Relaxed crystal structures

MnB4 (Pnnm), relaxed in PBE:
{"group": "Pnnm", "cell": {"a": 4.605, "b": 5.358, "c": 2.94}, "sites": [["Mn", "2a", 0, 0, 0], ["B", "4g", 0.1666, 0.6317, 0], ["B", "4g", 0.2342, 0.317, 0]]}

MnB (I41/amd), relaxed in PBE:
{"group": "I4_1/amd", "origin": 2, "cell": {"a": 2.958, "c": 15.171}, "sites": [["Mn", "8e", 0, 0.25, 0.1787], ["B", "8e", 0, 0.25, 0.0342]]}

Mn7B8 (Cm), relaxed in PBE:
{"group": "Cm", "cell": {"a": 8.154, "b": 5.858, "c": 5.322, "beta": 90.25}, "sites": [["Mn", "2a", 0.5616, 0, 0.1756], ["Mn", "2a", 0.1903, 0, 0.6787], ["Mn", "2a", 0.6892, 0, 0.6748], ["Mn", "4b", 0.3151, 0.255, 0.3248], ["Mn", "4b", 0.4399, 0.2521, 0.8248], ["B", "2a", 0.3059, 0, 0.0421], ["B", "2a", 0.8037, 0, 0.0315], ["B", "2a", 0.4428, 0, 0.5341], ["B", "2a", 0.951, 0, 0.5211], ["B", "4b", 0.0614, 0.2475, 0.4587], ["B", "4b", 0.1899, 0.2458, 0.9744]]}

Mn3B2 (P4/mbm), relaxed in PBE:
{"group": "P4/mbm", "cell": {"a": 5.45, "c": 2.949}, "sites": [["Mn", "2a", 0, 0, 0], ["Mn", "4h", 0.1724, 0.6724, 0.5], ["B", "4g", 0.3816, 0.8816, 0]]}

Mn4B3 (C2/c), relaxed in PBE:
{"group": "C2/c", "cell": {"a": 6.458, "b": 5, "c": 7.605, "beta": 102.06}, "sites": [["Mn", "8f", 0.0476, 0.2488, 0.4672], ["Mn", "8f", 0.2022, 0.5673, 0.2781], ["B", "8f", 0.23, 0.9086, 0.4455], ["B", "4e", 0, 0.9203, 0.25]]}

MnB (Pnma), relaxed in PBE:
{"group": "Pnma", "cell": {"a": 10.968, "b": 2.968, "c": 4.089}, "sites": [["Mn", "4c", 0.2131, 0.25, 0.4903], ["Mn", "4c", 0.036, 0.75, 0.2473], ["B", "4c", 0.1423, 0.25, 0.9858], ["B", "4c", 0.1081, 0.75, 0.7515]]}

Mn5B3 (I4/mcm), relaxed in PBE:
{"group": "I4/mcm", "cell": {"a": 5.348, "c": 9.992}, "sites": [["Mn", "4c", 0, 0, 0], ["Mn", "16l", 0.1685, 0.6685, 0.1463], ["B", "4a", 0, 0, 0.25], ["B", "8h", 0.3796, 0.8796, 0]]}
